Relaxed surfaces of Hf2N2BrI (P21/m)

Miller indices refer to the conventional cell with roughly a = 7.2 Å, b = 4.1 Å, c = 9.4 Å, beta = 90.3°. A slab's termination, or an adsorbate's site, needn't be the most stable one. Unless it was free, the lattice is the bulk crystal's, which may come from another functional.

A (001) slab (4 Br, 8 Hf, 4 I and 8 N atoms), relaxed in r2SCAN:
24
Lattice="4.1097 0 0 0 7.2635 0 0 0 30.8704" pbc="T T F"
I 3.082 2.748 7.497
Br 3.082 6.364 7.754
Hf 3.082 0.91 9.799
Hf 3.082 4.57 9.824
N 1.027 0.918 10.356
N 1.027 4.563 10.396
N 3.082 2.734 10.921
N 3.082 6.379 10.961
Hf 1.027 2.727 11.494
Hf 1.027 6.386 11.517
Br 1.027 0.931 13.566
I 1.027 4.551 13.82
I 3.082 2.438 17.051
Br 3.082 6.058 17.304
Hf 3.082 0.602 19.353
Hf 3.082 4.262 19.377
N 1.027 0.61 19.909
N 1.027 4.255 19.949
N 3.082 2.426 20.474
N 3.082 6.071 20.514
Hf 1.027 2.418 21.046
Hf 1.027 6.078 21.071
Br 1.027 0.624 23.116
I 1.027 4.241 23.374
